Relaxed structures: amorphous SiO2/HfO2 with an oxide layer of 75% Mg and 25% Te

Each slab has the added oxide between SiO2 below and HfO2 above. Learned potentials melted, quenched and relaxed it. DFT then relaxed only its middle, for up to 12 steps.

A slab (Hf24Mg6O106Si24Te2), relaxed in r2SCAN:
162
Lattice="10.5 0 0 0 10.5 0 0 0 29" pbc="T T F"
O 8.34 2.939 5.418
O 9.342 5.638 5.658
O 2.795 9.296 5.849
O 4.373 0.968 6.006
O 0.444 3.66 6.017
O 0.24 7.899 5.982
Si 9.357 4.074 6.104
O 2.63 5.498 6.123
O 7.881 7.636 6.379
O 5.598 9.187 6.429
O 5.832 3.13 6.547
Si 9.432 7.019 6.526
O 2.979 3.093 6.623
Si 4.148 9.952 6.554
Si 1.805 4.212 6.748
O 5.072 6.774 6.716
Si 1.552 8.604 6.721
Si 7.42 2.819 6.827
Si 4.413 2.364 6.855
Si 6.339 7.835 6.993
Si 3.541 6.37 7.171
O 8.438 3.956 7.503
O 2.469 7.542 7.586
O 0.802 9.751 7.585
O 7.462 1.465 7.76
O 9.897 6.681 8.066
O 3.784 10.035 8.146
O 1.189 4.68 8.205
O 4.423 2.023 8.443
O 3.766 5.393 8.446
O 6.7 7.83 8.57
Si 0.62 0.262 8.824
O 9.77 1.144 8.811
O 1.883 1.278 8.825
Si 3.447 0.871 9.008
Si 0.252 5.694 9.066
Si 8.202 1.289 9.214
O 7.379 0.1 9.924
O 9.737 4.775 9.907
Si 4.305 5.335 9.98
O 0.854 6.766 10.145
Si 6.589 7.56 10.17
O 0.567 9.845 10.189
O 8.365 2.531 10.283
O 5.29 6.558 10.339
O 3.788 0.529 10.515
O 5.032 4.043 10.663
O 2.854 5.268 10.747
O 8.051 7.346 10.684
O 0.623 2.76 10.849
Si 9.672 3.416 10.809
Mg 9.607 8.483 10.876
O 5.95 8.812 11.15
Si 1.837 6.412 11.395
Si 6.951 10.128 11.426
Mg 2.139 3.462 11.751
O 2.665 7.684 11.839
Si 4.273 0.821 12.015
Mg 1.534 9.579 11.998
O 5.888 0.651 12.16
O 8.287 9.829 12.221
O 3.877 2.405 12.269
Si 4.987 3.711 12.283
O 9.389 3.932 12.38
O 1.151 5.36 12.454
O 0.062 8.39 12.54
Mg 4.305 8.396 12.581
O 3.451 10.187 12.808
O 3.993 4.834 13.008
O 6.27 3.404 13.085
Si 0.108 4.403 13.319
O 0.7 0.329 13.569
O 1.165 3.09 13.583
O 5.384 7.012 13.72
Hf 9.597 9.37 13.938
Si 1.248 1.616 14.425
O 10.274 5.251 14.627
Te 3.824 6.011 14.591
O 3.196 8.086 14.643
O 7.663 8.552 14.584
O 5.383 9.541 14.576
O 8.8 0.562 14.833
Si 6.154 8.065 14.785
O 2.767 1.214 14.863
Mg 6.384 3.513 14.974
Hf 6.997 0.226 15.317
Hf 3.35 9.898 15.414
O 10.467 8.457 15.515
O 7.92 4.399 15.582
O 5.006 4.888 15.618
O 5.857 1.778 15.806
O 0.496 1.959 15.801
O 5.726 7.55 16.215
Te 9.471 4.825 16.4
O 1.817 9.737 16.901
Si 0.476 8.76 16.997
O 8.73 6.416 17.175
O 4.396 9.994 17.23
O 7.162 10.298 17.166
Hf 10.303 1.253 17.484
O 9.008 2.747 17.473
O 3.725 2.96 17.497
O 3.54 6.425 17.47
Hf 4.802 4.741 17.705
O 9.834 9.789 17.674
Hf 5.218 1.421 17.84
O 6.221 3.351 18.04
O 0.907 7.568 18.017
Hf 4.988 8 18.021
O 6.003 6.131 18.489
O 1.323 1.413 18.689
O 1.322 4.631 18.722
Hf 2.198 6.397 18.984
Hf 7.897 6.603 19
Hf 7.993 9.929 18.99
Mg 2.626 10.179 19.021
Hf 7.851 2.853 19.075
Hf 2.456 3.017 19.06
O 6.568 8.462 19.071
O 6.612 1.133 19.223
O 3.845 1.265 19.449
O 3.505 8.24 19.414
O 9.133 1.174 19.464
O 3.777 4.728 19.513
O 8.637 4.741 19.484
O 9.022 8.205 19.555
O 7.798 2.984 21.141
O 7.799 6.483 21.141
O 7.797 9.985 21.142
O 2.546 2.984 21.151
O 2.547 6.483 21.152
O 2.546 9.985 21.152
O 5.072 2.979 21.346
O 10.325 2.981 21.341
O 5.072 6.478 21.345
O 10.326 6.481 21.339
O 5.072 9.979 21.346
O 10.324 9.979 21.343
Hf 3.959 1.23 21.638
Hf 9.211 1.23 21.626
Hf 3.959 4.729 21.638
Hf 9.211 4.73 21.626
Hf 3.96 8.229 21.637
Hf 9.212 8.229 21.626
Hf 1.294 2.979 22.734
Hf 6.548 2.978 22.728
Hf 1.294 6.479 22.733
Hf 6.548 6.478 22.727
Hf 1.294 9.978 22.734
Hf 6.548 9.978 22.728
O 2.588 1.233 23.11
O 7.841 1.232 23.098
O 2.588 4.73 23.109
O 7.841 4.731 23.096
O 2.589 8.232 23.108
O 7.84 8.231 23.096
O 0.148 1.229 23.154
O 5.402 1.228 23.159
O 0.147 4.731 23.155
O 5.401 4.729 23.159
O 0.147 8.228 23.156
O 5.401 8.228 23.159

A slab (Hf24Mg6O106Si24Te2), relaxed in r2SCAN:
162
Lattice="10.5 0 0 0 10.5 0 0 0 28" pbc="T T F"
O 6.88 1.986 5.013
O 9.453 3.037 5.002
O 0.9 5.006 5.106
O 8.8 5.603 5.227
O 7.811 8.13 5.248
O 8.746 0.333 5.386
O 3.539 5.602 5.404
O 6.226 5.941 5.506
Si 8.409 1.913 5.588
Si 9.922 4.499 5.622
O 1.839 7.519 5.616
O 4.389 0.881 5.665
O 4.967 3.49 5.711
Si 7.684 6.596 5.849
Si 5.539 1.998 5.935
Si 2.026 5.938 5.87
O 10.185 8.838 5.935
O 2.057 10.131 5.917
Si 4.941 5.082 6.022
Si 8.664 9.329 5.996
Si 1.22 8.806 6.359
Si 3.386 0.126 6.706
O 8.416 2.32 7.159
O 10.035 4.465 7.251
O 3.985 9.291 7.392
O 5.978 1.661 7.481
O 1.813 5.718 7.47
O 7.998 6.759 7.463
O 8.048 9.364 7.516
O 4.933 5.23 7.626
O 3.024 1.074 7.95
O 1.68 3.224 8.048
O 1.264 8.725 7.981
Si 0.859 4.606 8.165
O 5.887 7.891 8.175
Si 7.259 2.281 8.275
Si 7.469 8.053 8.315
Si 4.512 8.521 8.693
Si 2.743 2.335 8.881
O 6.689 3.686 8.888
Si 5.192 4.345 8.957
O 4.093 3.166 9.139
O 10.174 0.053 9.243
O 3.535 7.369 9.254
Si 0.398 9.133 9.259
O 7.844 1.383 9.489
O 0.56 5.08 9.666
O 8.128 8.013 9.758
O 4.756 9.626 9.846
O 4.977 5.334 10.214
Si 9.147 0.863 10.283
O 2.125 1.826 10.31
O 0.473 8.288 10.529
Si 3.916 6.502 10.582
O 10.005 2.175 10.792
Si 1.054 5.325 11.219
O 2.56 5.953 11.233
Mg 9.306 7.487 11.195
Si 1.04 2.273 11.43
Si 4.824 9.225 11.407
O 4.755 7.557 11.517
O 8.791 10.483 11.572
O 1.229 3.824 11.836
O 10.409 6.058 12.038
O 6.242 9.495 12.08
O 3.606 9.876 12.187
O 6.81 1.996 12.657
O 0.902 1.56 12.86
O 8.353 7.393 12.954
Hf 7.571 0.218 13.144
O 6.154 4.823 13.125
Mg 6.37 7.718 13.109
Mg 9.682 2.737 13.296
Te 3.372 0.738 13.611
Si 6.618 3.33 13.597
O 9.056 1.018 14.306
O 8.06 3.461 14.324
Te 9.315 6.545 14.342
O 4.926 7.186 14.285
O 7.087 9.203 14.436
O 2.177 10.062 14.356
O 5.35 3.021 14.576
O 0.236 7.802 14.636
O 4.776 0.126 14.762
Mg 0.435 0.383 14.775
O 10.433 3.685 14.809
O 3.055 4.794 14.839
Hf 4.969 5.293 14.776
O 2.996 1.922 15.445
Mg 4.149 8.668 15.366
Hf 1.757 3.499 15.52
O 8.243 7.299 15.739
Si 7.269 8.623 15.938
Hf 8.97 2.53 16.064
Si 0.865 8.254 16.131
Hf 4.885 1.938 16.248
O 6.308 5.167 16.233
O 2.5 8.094 16.335
O 0.406 1.788 16.363
O 0.357 9.758 16.405
O 6.958 2.04 16.529
O 5.835 8.137 16.596
O 7.869 9.757 16.853
O 1.766 4.062 17.349
O 0.438 7.262 17.328
O 4.708 3.581 17.421
O 8.807 3.97 17.476
O 5.051 0.436 17.597
Hf 6.764 4.14 17.871
O 8.965 1.229 17.988
Hf 0.306 0.67 18.118
Hf 7.093 0.524 18.228
O 3.829 6.139 18.288
Hf 2.156 7.434 18.407
Hf 5.444 7.5 18.499
Mg 0.023 4.114 18.634
O 3.833 8.692 18.638
Hf 3.173 4.13 18.725
O 3.3 2.066 18.857
O 6.502 5.782 19.014
O 1.556 9.611 18.966
Hf 3.693 0.2 19.094
O 0.831 2.302 19.093
O 6.603 2.351 19.086
O 6.472 9.238 19.121
O 1.461 5.619 19.161
O 5.061 0.513 20.697
O 10.309 0.51 20.694
O 5.059 4.01 20.698
O 10.309 4.005 20.69
O 5.059 7.51 20.697
O 10.307 7.509 20.69
O 2.34 0.509 20.888
O 7.59 0.515 20.892
O 2.339 4.012 20.885
O 7.588 4.013 20.891
O 2.339 7.51 20.89
O 7.588 7.514 20.897
Hf 1.225 2.26 21.171
Hf 6.474 2.263 21.181
Hf 1.226 5.759 21.172
Hf 6.476 5.762 21.182
Hf 1.226 9.26 21.173
Hf 6.477 9.264 21.18
Hf 3.812 0.51 22.28
Hf 9.064 0.512 22.28
Hf 3.81 4.01 22.281
Hf 9.064 4.01 22.279
Hf 3.813 7.509 22.282
Hf 9.066 7.51 22.281
O 10.362 2.261 22.65
O 10.362 5.758 22.647
O 10.362 9.255 22.649
O 2.667 2.263 22.697
O 5.11 2.26 22.657
O 7.919 2.263 22.705
O 2.667 5.76 22.702
O 5.111 5.761 22.656
O 7.921 5.761 22.708
O 2.668 9.261 22.703
O 5.11 9.26 22.653
O 7.92 9.266 22.707

A slab (Hf24Mg6O106Si24Te2), relaxed in r2SCAN:
162
Lattice="10.5 0 0 0 10.5 0 0 0 29" pbc="T T F"
O 8.882 0.385 5.197
O 0.942 1.291 5.29
O 3.593 0.827 5.424
O 0.524 9.231 5.42
O 6.196 0.616 5.509
O 0.556 6.672 5.651
Si 10.387 0.167 5.777
O 2.601 3.229 5.932
Si 7.65 1.052 6.043
Si 2.325 1.642 6.033
O 7.774 2.646 5.99
O 9.667 4.363 6.148
O 2.803 8.039 6.156
O 5.389 7.23 6.339
Si 1.197 8.036 6.272
Si 4.857 0.524 6.408
O 7.023 5.058 6.413
O 4.294 5.002 6.744
Si 0.125 5.529 6.718
Si 8.195 3.984 6.769
Si 5.708 5.776 7.001
Si 4.173 8.086 7.016
Si 2.924 4.26 7.147
O 4.696 9.592 7.109
O 10.269 0.291 7.387
O 1.544 5.079 7.378
O 7.701 0.554 7.595
O 2.305 1.253 7.636
O 4.858 1.587 7.665
O 9.619 6.216 7.811
O 0.794 8.129 7.869
O 8.791 8.791 8.291
Si 8.999 10.402 8.297
O 8.339 3.732 8.366
Si 3.509 1.893 8.543
O 3.883 7.493 8.51
Si 9.894 7.629 8.548
O 3.242 3.494 8.552
O 5.988 5.991 8.588
Si 5.151 7.108 9.475
O 6.287 8.173 9.836
O 8.752 0.282 9.872
O 3.581 1.295 10.029
Si 8.205 3.623 10.014
O 9.98 7.485 10.169
Te 6.877 0.509 10.329
O 9.664 3.088 10.432
O 7.139 2.391 10.468
Mg 7.712 6.938 10.469
O 0.572 5.282 10.651
O 4.508 6.322 10.71
O 1.752 2.966 10.773
O 7.777 4.973 10.802
Si 0.434 3.754 11.189
Si 0.594 6.76 11.257
O 2.113 7.306 11.316
Si 2.894 1.972 11.406
Si 3.513 6.68 11.941
O 4.142 2.886 11.971
O 7.006 10.241 12.046
O 7.426 7.407 12.303
O 2.245 1.05 12.483
O 0.152 3.834 12.747
O 3.175 5.269 12.666
O 10.401 6.956 12.691
Mg 7.254 5.341 12.883
O 4.344 7.617 12.943
Si 7.598 8.91 12.878
O 9.185 9.233 12.964
Si 4.027 3.94 13.201
O 5.525 4.513 13.597
Si 10.15 8.187 13.751
O 8.382 4.324 14.147
Mg 1.713 1.743 14.215
Si 9.977 3.943 14.239
O 0.923 8.893 14.31
O 3.038 3.376 14.36
O 7.056 8.896 14.419
O 10.317 2.458 14.835
Hf 4.657 7.062 14.853
O 6.787 6.42 15.032
O 2.697 6.951 15.046
O 9.261 7.526 15.027
O 0.367 5.015 15.071
O 2.409 0.376 15.45
Mg 2.359 4.959 15.392
Si 7.669 7.738 15.426
O 6.128 2.38 15.524
Hf 6.423 4.251 15.691
Hf 2.287 8.813 15.809
O 4.513 5.29 15.921
O 4.551 8.648 15.977
Mg 0.19 6.401 16.389
Mg 9.406 2.19 16.5
O 8.027 3.691 16.975
O 7.47 8.058 16.987
O 8.116 0.816 17.14
Te 3.169 1.109 17.149
O 1.005 8.047 17.093
O 1.544 2.126 17.294
O 2.087 5.458 17.323
Hf 6.441 1.892 17.459
O 5.532 3.839 17.673
O 2.7 9.769 17.656
O 5.348 0.294 17.83
Hf 5.673 8.822 17.923
Hf 4.149 5.268 18.014
O 9.702 5.853 18.005
O 5.062 7.004 18.103
O 9.654 9.221 18.415
O 9.757 2.309 18.466
Hf 8.736 4.14 18.916
Hf 8.923 0.492 19.012
Hf 8.713 7.49 18.986
Hf 1.186 9.011 19.023
O 2.986 1.124 19.154
O 2.904 4.083 19.24
Hf 1.274 5.775 19.189
O 2.667 7.378 19.238
O 7.297 2.205 19.325
Hf 1.215 2.335 19.299
O 7.198 9.11 19.288
O 7.478 5.772 19.383
O 0.447 0.435 19.606
O 0.212 4.143 19.717
O 0.137 7.399 19.788
O 4.769 9.232 20.261
O 4.753 5.697 20.361
O 4.785 2.255 20.569
O 8.213 0.42 20.946
Hf 3.785 0.512 20.995
O 8.199 3.943 20.952
Hf 3.716 7.492 20.99
O 8.2 7.568 20.979
O 2.3 9.274 20.991
O 2.287 2.295 21.117
Hf 3.808 3.966 21.112
O 2.291 5.737 21.099
Hf 6.693 2.244 21.333
Hf 6.692 5.747 21.332
Hf 6.693 9.245 21.336
O 5.803 0.495 21.958
O 10.278 2.235 21.989
O 5.804 3.995 21.951
O 10.277 5.74 21.992
O 5.802 7.495 21.959
O 10.277 9.239 22
Hf 9.214 0.493 22.705
Hf 9.216 3.993 22.692
Hf 9.215 7.493 22.701
O 2.855 0.491 22.878
Hf 1.528 2.24 22.925
O 2.857 3.995 22.877
Hf 1.529 5.741 22.927
O 2.859 7.493 22.889
Hf 1.53 9.239 22.931
O 7.998 5.737 23.048
O 8.001 2.243 23.052
O 7.998 9.239 23.058
O 0.489 0.493 23.774
O 0.49 3.988 23.765
O 0.488 7.487 23.772

A slab (Hf24Mg6O106Si24Te2), relaxed in r2SCAN:
162
Lattice="10.5 0 0 0 10.5 0 0 0 29" pbc="T T F"
O 8.595 2.858 5.438
O 0.786 3.398 5.614
O 10.207 0.818 5.702
O 5.875 2.416 5.76
O 2.65 5.409 5.777
O 3.262 2.797 5.913
Si 10.053 2.413 6.04
O 3.583 8.041 5.986
O 1.741 9.798 5.979
O 4.184 0.282 6.199
Si 7.246 3.088 6.339
Si 2.167 3.931 6.318
Si 4.482 1.883 6.444
O 9.866 8.601 6.397
Si 0.245 10.005 6.513
O 7.181 4.684 6.622
O 5.073 6.066 6.551
Si 3.532 6.531 6.59
O 7.477 7.368 6.588
Si 3.209 9.513 6.574
Si 6.567 6.095 7.125
Si 8.673 8.107 7.421
O 7.49 2.323 7.748
O 10.048 2.59 7.651
O 4.572 2.184 8.033
O 2.063 4.099 7.952
O 2.935 6.519 8.111
O 0.291 10.341 8.103
O 3.147 9.309 8.176
O 8.343 9.506 8.215
Si 8.811 2.454 8.671
O 6.499 6.269 8.746
O 8.938 7.068 8.69
Si 2.335 5.307 9.023
Si 9.527 10.202 9.113
Si 4.881 1.639 9.505
O 4.94 0.027 9.55
O 9.017 1.153 9.589
O 8.863 3.764 9.594
Si 3.788 9.379 9.671
Si 7.727 6.879 9.776
O 1.015 5.712 9.895
O 3.505 4.838 9.958
O 6.293 2.176 10.109
Mg 4.782 6.157 10.16
O 4.443 8.048 10.259
O 10.001 9.341 10.358
O 3.772 2.123 10.574
O 7.362 8.221 10.577
O 2.686 9.819 10.794
O 7.828 5.691 10.883
Si 8.603 4.265 11.089
Si 0.69 5.809 11.475
O 7.398 0.31 11.623
Si 6.835 1.811 11.598
O 0.138 7.278 11.795
O 7.794 3.123 11.917
O 10.006 4.677 11.854
Si 10.225 8.84 11.876
Si 7.371 9.195 11.976
O 4.494 6.08 12.11
Si 3.885 2.175 12.179
Mg 4.573 7.997 12.318
Si 2.41 10.034 12.396
O 1.851 5.467 12.518
O 5.505 1.873 12.607
O 0.825 9.757 12.604
O 2.858 1.066 12.749
O 8.826 8.928 12.663
O 3.619 3.603 12.816
O 6.162 8.799 12.878
Si 3.428 5.223 12.972
O 3.223 8.975 13.312
O 10.201 2.119 13.351
Mg 10.043 3.977 13.928
O 8.503 5.026 14.322
Te 6.683 5.242 14.343
O 3.624 5.615 14.493
O 7.84 1.468 14.585
Mg 5.965 1.763 14.714
Te 9.674 1.365 14.96
O 4.364 0.715 15.058
O 6.01 3.674 15.348
Mg 3.438 9.232 15.29
O 1.894 0.091 15.515
O 6.502 6.584 15.611
Si 3.013 1.271 15.747
O 2.675 2.86 15.765
O 10.259 3.095 15.753
Mg 4.002 4.444 15.931
O 2.809 8.439 17.138
O 3.153 0.952 17.342
O 2.623 5.135 17.269
O 8.098 1.513 17.39
Hf 1.234 3.45 17.388
O 0.146 5.219 17.408
O 7.965 8.61 17.401
O 5.477 8.68 17.399
O 5.616 1.567 17.475
O 5.257 4.886 17.48
O 7.829 5.042 17.471
O 0.277 8.501 17.477
O 0.52 1.461 17.614
Hf 6.774 6.876 17.652
Hf 6.777 3.302 17.793
Hf 1.48 6.811 17.808
Hf 1.539 10.163 17.773
Hf 6.842 10.313 17.851
O 2.933 3.164 18.8
Hf 9.283 5.059 18.948
Hf 4.135 8.508 18.911
Hf 4.176 1.504 18.973
Hf 9.444 1.547 18.952
Hf 3.979 4.965 18.974
Hf 9.349 8.546 18.957
O 8.203 3.263 19.227
O 2.937 6.797 19.193
O 8.219 6.829 19.164
O 0.221 3.373 19.281
O 5.487 6.799 19.319
O 2.924 10.128 19.283
O 8.226 10.309 19.284
O 5.463 3.26 19.434
O 0.248 6.789 19.436
O 0.221 10.233 19.416
O 5.511 10.286 19.415
O 4.346 1.525 21.081
O 9.596 1.531 21.075
O 4.342 5.029 21.078
O 9.591 5.031 21.076
O 4.344 8.529 21.081
O 9.593 8.522 21.078
O 1.621 1.524 21.277
O 6.873 1.525 21.267
O 1.619 5.025 21.281
O 6.869 5.025 21.268
O 1.621 8.519 21.279
O 6.871 8.526 21.269
Hf 0.507 3.274 21.562
Hf 5.755 3.274 21.559
Hf 0.505 6.772 21.568
Hf 5.755 6.775 21.558
Hf 0.508 10.272 21.561
Hf 5.755 10.276 21.562
Hf 3.092 1.522 22.666
Hf 8.342 1.525 22.658
Hf 3.093 5.023 22.667
Hf 8.339 5.024 22.66
Hf 3.093 8.521 22.668
Hf 8.34 8.524 22.66
O 4.386 3.274 23.032
O 9.633 3.277 23.031
O 4.389 6.775 23.035
O 9.634 6.774 23.04
O 4.386 10.277 23.038
O 9.634 10.278 23.028
O 1.944 3.273 23.093
O 7.192 3.275 23.085
O 1.946 6.772 23.099
O 7.193 6.775 23.084
O 1.944 10.271 23.091
O 7.194 10.275 23.086

A slab (Hf24Mg6O106Si24Te2), relaxed in r2SCAN:
162
Lattice="10.5 0 0 0 10.5 0 0 0 29" pbc="T T F"
O 2.804 2.815 5.498
O 8.186 3.61 5.48
O 5.684 2.677 5.646
O 4.209 0.537 5.709
O 9.304 6.249 5.736
O 0.268 4.088 5.819
O 7.726 0.898 5.864
O 0.856 7.983 5.921
Si 4.201 2.12 6.071
O 6.186 9.282 6.142
Si 7.235 2.443 6.154
Si 9.264 4.665 6.153
O 3.549 8.567 6.229
O 8.827 8.846 6.162
Si 1.425 3.113 6.39
Si 9.853 7.605 6.472
Si 4.667 9.713 6.53
Si 7.643 9.903 6.555
O 0.707 1.694 6.784
Si 2.077 8.446 6.905
O 1.689 9.894 7.509
O 4.124 2.274 7.677
O 8.797 4.752 7.707
O 7.365 2.613 7.776
O 1.978 3.761 7.775
Si 0.971 0.713 8.067
O 2.145 7.383 8.137
O 10.065 7.369 8.099
O 4.688 10.034 8.118
O 7.71 10.076 8.166
Si 2.926 2.761 8.644
Si 7.881 3.848 8.694
O 10.11 0.345 8.829
O 1.993 1.491 9.074
Si 0.854 7.152 9.102
Si 8.681 10.314 9.398
O 6.719 4.651 9.511
Si 4.558 9.911 9.758
O 8.835 3.268 9.873
O 3.543 3.543 9.887
O 1.345 5.909 10.023
O 0.584 8.325 10.208
O 5.246 0.793 10.314
O 8.661 8.972 10.281
O 3.101 9.737 10.324
O 5.482 8.699 10.411
O 8.11 0.855 10.458
O 3.924 6.64 10.78
Si 8.288 2.307 11.054
Si 6.517 4.565 11.137
Si 2.435 6.136 11.24
Si 9.76 8.287 11.211
O 6.659 2.739 11.288
O 6.551 6.548 11.414
Si 5.162 7.496 11.434
Si 3.721 3.727 11.477
O 9.238 6.795 11.52
Mg 1.87 9.294 11.626
Si 5.454 1.512 11.731
O 5.062 4.571 11.786
O 2.52 4.677 11.989
O 4.03 2.284 12.115
O 7.819 4.703 12.112
O 1.969 7.33 12.188
O 9.222 2.329 12.32
Si 7.951 6.312 12.382
O 10.318 9.025 12.512
O 5.999 0.806 13.001
O 4.966 7.839 13.011
O 1.982 9.493 13.627
O 7.928 6.804 13.854
Te 10.161 2.412 14.019
Te 1.08 7.893 14.004
Si 4.548 8.074 14.598
Mg 5.205 0.831 14.729
O 9.355 3.924 14.835
O 3.115 7.236 14.807
O 8.842 1.424 14.874
O 4.321 9.612 14.935
O 2.292 4.025 15.281
O 3.51 1.562 15.503
Mg 7.247 6.334 15.545
Mg 2.477 10.25 15.45
O 1.027 1.498 15.727
O 5.663 7.55 15.727
O 6.634 4.466 15.82
O 0.834 8.602 15.764
Si 2.331 2.567 15.906
Mg 2.729 5.757 15.993
O 6.471 1.562 16.115
Hf 7.959 2.916 16.064
O 4.122 5.994 17.418
O 9.411 6.845 17.386
O 9.633 2.645 17.468
O 1.917 2.842 17.534
O 1.513 6.204 17.525
O 1.946 10.012 17.467
Hf 5.577 4.573 17.623
O 7.04 9.734 17.599
O 4.596 2.783 17.702
Hf 0.53 8.09 17.697
O 4.579 9.854 17.723
O 9.859 9.9 17.715
Hf 0.62 1.021 17.845
Hf 5.825 0.977 17.936
O 6.83 6.221 17.898
Hf 5.837 8.138 17.898
O 7.199 3.387 18.08
Mg 0.629 4.486 18.074
Hf 3.038 6.266 19.147
Hf 8.517 6.518 19.098
Hf 3.15 9.847 19.143
Hf 8.441 9.808 19.131
Hf 8.634 2.721 19.245
Hf 3.229 2.834 19.214
O 2.026 8.094 19.19
O 7.348 1.083 19.285
O 2.024 1.118 19.384
O 7.28 8.125 19.43
O 2.063 4.522 19.477
O 9.567 4.632 19.479
O 4.555 7.974 19.513
O 9.888 1.115 19.624
O 4.686 4.612 19.601
O 9.839 8.077 19.608
O 4.571 1.086 19.652
O 3.43 2.832 21.281
O 8.68 2.84 21.284
O 3.435 6.338 21.28
O 8.683 6.337 21.285
O 3.433 9.844 21.284
O 8.684 9.837 21.285
O 0.708 2.838 21.48
O 5.958 2.835 21.478
O 0.711 6.336 21.474
O 5.961 6.338 21.481
O 0.71 9.837 21.482
O 5.963 9.838 21.475
Hf 4.844 1.086 21.768
Hf 10.096 1.087 21.768
Hf 4.848 4.587 21.764
Hf 10.094 4.587 21.768
Hf 4.848 8.088 21.766
Hf 10.097 8.086 21.769
Hf 2.182 2.836 22.867
Hf 7.429 2.836 22.868
Hf 2.183 6.335 22.863
Hf 7.433 6.336 22.871
Hf 2.182 9.837 22.87
Hf 7.432 9.837 22.868
O 3.475 1.088 23.244
O 8.724 1.089 23.239
O 3.477 4.586 23.234
O 8.726 4.588 23.243
O 3.477 8.089 23.236
O 8.727 8.087 23.241
O 1.034 1.087 23.296
O 6.282 1.086 23.294
O 1.036 4.589 23.293
O 6.284 4.587 23.293
O 1.036 8.084 23.294
O 6.285 8.09 23.296

A slab (Hf24Mg6O106Si24Te2), relaxed in r2SCAN:
162
Lattice="10.5 0 0 0 10.5 0 0 0 28" pbc="T T F"
O 7.322 1.73 5.009
O 6.641 9.567 5.089
O 9.236 10.458 5.117
O 0.609 8.67 5.234
O 7.77 4.581 5.327
O 7.495 7.1 5.275
O 1.306 0.767 5.477
O 10.034 6.24 5.54
Si 7.697 0.242 5.561
O 2.22 6.694 5.734
O 4.83 7.526 5.676
Si 6.352 8.117 5.821
Si 0.179 10.134 5.772
O 3.028 2.708 5.948
Si 7.357 3.101 5.915
Si 8.454 5.959 5.917
O 4.219 4.967 6.037
Si 0.727 7.261 6.035
Si 3.73 6.478 6.301
O 5.844 3.1 6.533
Si 1.938 1.7 6.649
Si 4.263 3.494 6.704
O 8.655 2.882 6.844
O 7.672 0.173 7.195
O 6.643 8.289 7.403
O 0.143 10.117 7.402
O 0.671 2.4 7.45
O 8.443 6.073 7.55
O 0.541 7.594 7.635
O 2.887 0.908 7.736
O 3.634 6.554 7.899
Si 9.725 2.888 8.031
Si 7.491 9.409 8.204
O 3.903 3.24 8.296
Si 0.024 8.908 8.483
O 10.012 4.357 8.666
O 8.923 8.9 8.747
Si 3.522 1.809 8.96
Si 9.079 5.662 8.978
O 9.235 1.93 9.242
O 6.514 9.672 9.434
Si 3.639 6.238 9.491
O 4.782 1.105 9.6
O 0.921 9.21 9.797
O 2.664 4.98 9.899
O 7.741 5.55 9.862
O 9.925 6.712 9.869
O 5.13 5.893 9.985
O 2.41 2.252 10.157
O 3.034 7.563 10.229
Si 5.93 0.274 10.423
Te 6.384 4.443 10.515
O 7.174 1.227 10.765
Si 8.611 1.948 10.761
Si 1.863 8.401 10.946
Si 2.694 3.767 10.978
Mg 1.277 0.737 11.099
O 8.309 3.396 11.342
Si 9.707 7.065 11.487
O 9.793 1.128 11.59
O 4.189 3.515 11.601
O 5.221 10.147 11.69
O 0.916 7.371 11.815
O 8.871 8.327 11.848
O 2.302 9.685 11.781
O 1.672 4.081 12.157
O 6.482 5.089 12.229
O 9.544 5.749 12.387
O 1.368 1.362 13.039
Mg 0.868 5.675 12.984
Si 10.214 1.252 13.244
Mg 8.343 4.278 13.22
Si 5.471 10.075 13.318
Te 4.587 4.443 13.425
Mg 8.332 8.901 13.615
Mg 2.731 10.459 13.566
O 4.672 8.671 13.738
O 6.971 10.188 13.71
O 9.784 2.671 13.808
O 4.507 0.748 13.939
O 9.931 10.342 13.945
Mg 1.435 3.18 14.001
O 5.953 3.382 14.059
O 3.388 3.319 14.448
O 6.72 7.163 14.53
O 0.804 4.93 14.757
Si 5.229 7.641 14.915
O 8.608 4.972 15.096
O 4.112 6.413 15.098
O 2.12 9.817 15.233
O 9.097 8.222 15.299
Hf 5.08 2.033 15.567
Hf 0.145 9.417 15.728
Si 10.07 4.874 15.829
O 6.931 1.924 16.084
Hf 7.911 6.731 16.174
O 5.275 8.475 16.305
O 10.229 3.508 16.731
O 4.56 0.478 16.802
O 9.895 6.195 16.79
O 1.263 8.092 16.787
O 10.233 0.478 16.855
O 4.632 3.578 16.881
Hf 3.78 5.502 16.946
Hf 3.276 9.15 16.857
O 6.066 5.805 16.995
Hf 8.577 1.969 17.284
O 1.956 5.178 17.732
O 3.656 7.305 17.736
O 7.6 7.669 17.891
O 7.77 3.565 18.124
O 7.673 0.504 18.216
O 1.908 2.141 18.437
Hf 0.512 7.165 18.444
O 2.458 9.926 18.38
Hf 5.789 0.364 18.492
Hf 5.923 3.844 18.504
Hf 5.76 7.321 18.452
Hf 0.838 0.467 18.65
Hf 0.777 3.724 18.569
O 9.904 2.074 19.033
O 4.795 5.475 19.046
O 10.293 8.944 18.996
O 5.004 9.116 19.02
O 5.07 2.106 19.074
O 10.174 5.48 19.154
O 0.777 0.29 20.705
O 6.026 0.29 20.695
O 0.775 3.788 20.702
O 6.024 3.793 20.695
O 0.777 7.294 20.701
O 6.025 7.29 20.693
O 3.498 0.294 20.888
O 8.751 0.291 20.895
O 3.494 3.791 20.887
O 8.749 3.792 20.895
O 3.499 7.292 20.895
O 8.747 7.294 20.889
Hf 4.614 2.043 21.174
Hf 9.866 2.042 21.187
Hf 4.612 5.541 21.176
Hf 9.862 5.544 21.18
Hf 4.615 9.043 21.174
Hf 9.867 9.042 21.186
Hf 2.033 0.291 22.286
Hf 7.278 0.29 22.281
Hf 2.028 3.79 22.285
Hf 7.275 3.791 22.281
Hf 2.028 7.291 22.285
Hf 7.275 7.291 22.28
O 5.982 2.044 22.648
O 5.983 9.043 22.649
O 0.734 2.043 22.662
O 3.178 2.042 22.704
O 8.423 2.041 22.707
O 0.731 5.546 22.653
O 3.173 5.537 22.705
O 5.978 5.542 22.652
O 8.421 5.544 22.704
O 0.736 9.04 22.66
O 3.179 9.045 22.704
O 8.424 9.039 22.708
